Relaxed structures from a DFT study of a free-standing (110) film of 8 cation layers cut from monoclinic (P21/c) HfO2; with 1 × (3 O replaced by 2 N) on each face per 38 Å² cell

They can include metastable forms, forms that only their symmetry keeps from distorting, and reference structures, such as a clean host or a free molecule. Many lattices were held, and may come from another functional. Learned potentials proposed many of the starting structures, and made any amorphous part.

A film (16 Hf, 4 N and 26 O atoms), relaxed in r2SCAN+rVV10:
46
Lattice="5.2489 0 0 -0.8223 7.2154 0 0 0 27.1" pbc="T T F"
O 3.497 2.154 6.988
O 0.782 2.025 7.134
N -0.469 5.819 7.365
Hf 4.803 3.725 7.454
Hf 4.768 0.477 7.585
O 1.3 4.098 8.442
Hf 2.186 2.15 8.662
N 3.277 0.286 8.999
O 3.857 3.433 9.147
Hf 0.981 5.991 9.08
O 0.667 0.606 9.264
O 1.957 2.631 10.739
O -0.323 5.499 10.658
O 2.297 5.5 10.696
Hf 4.491 0.033 10.85
Hf 3.637 3.835 11.152
O 4.507 1.996 11.418
O 1.046 0.288 12.058
Hf 1.081 5.7 12.434
Hf 1.042 2.266 12.534
O 2.858 6.861 12.692
O -0.203 4.043 12.799
O 2.419 3.98 12.902
O 2.337 1.819 14.198
O 4.959 1.756 14.302
O 1.075 6.154 14.408
Hf 3.714 3.533 14.566
Hf 3.674 0.099 14.666
O 3.71 5.511 15.042
O 0.25 3.803 15.682
Hf 1.119 1.965 15.948
Hf 0.265 5.766 16.25
O 2.459 0.299 16.405
O 5.079 0.3 16.442
O 2.799 3.168 16.361
O 4.09 5.194 17.836
O 0.899 2.367 17.953
Hf 2.953 7.025 18.021
N 1.479 5.514 18.102
Hf 2.57 3.65 18.439
O 3.456 1.702 18.658
Hf -0.012 5.323 19.515
Hf -0.047 2.075 19.646
N 4.403 7.197 19.735
O 3.974 3.775 19.967
O 1.26 3.646 20.112

A film (16 Hf, 4 N and 26 O atoms), relaxed in r2SCAN+rVV10:
46
Lattice="5.2489 0 0 -0.8223 7.2154 0 0 0 27.1" pbc="T T F"
O 0.72 2.05 7.002
O 3.413 2.091 7.034
N -0.516 5.784 7.311
Hf 4.714 3.697 7.43
Hf 4.788 0.475 7.546
O 1.159 4.036 8.49
Hf 2.055 2.163 8.638
O 3.246 0.257 8.955
O 3.753 3.448 9.126
Hf 0.897 5.992 9.062
N 0.644 0.597 9.211
O 2.298 5.556 10.643
O 1.937 2.617 10.749
O -0.319 5.468 10.657
Hf 4.536 0.044 10.834
Hf 3.609 3.827 11.131
O 4.487 2 11.398
O 1.007 0.282 12.079
Hf 1.086 5.703 12.419
Hf 1.02 2.277 12.535
O 2.846 6.864 12.682
O -0.217 4.043 12.79
O 2.404 3.996 12.881
O 2.322 1.833 14.183
O 4.941 1.764 14.294
O 1.064 6.155 14.393
Hf 3.661 0.105 14.65
Hf 3.702 3.545 14.553
O 3.697 5.519 15.032
O 0.234 3.811 15.669
Hf 1.105 1.973 15.938
Hf 0.252 5.775 16.236
O 2.785 3.178 16.348
O 2.444 0.308 16.389
O 5.066 0.308 16.43
O 4.075 5.202 17.823
O 0.885 2.376 17.94
Hf 2.939 7.034 18.006
N 1.464 5.524 18.088
Hf 2.556 3.659 18.425
O 3.442 1.712 18.642
Hf -0.027 5.333 19.501
Hf -0.063 2.084 19.633
N 4.388 7.207 19.721
O 3.958 3.784 19.953
O 1.244 3.655 20.098
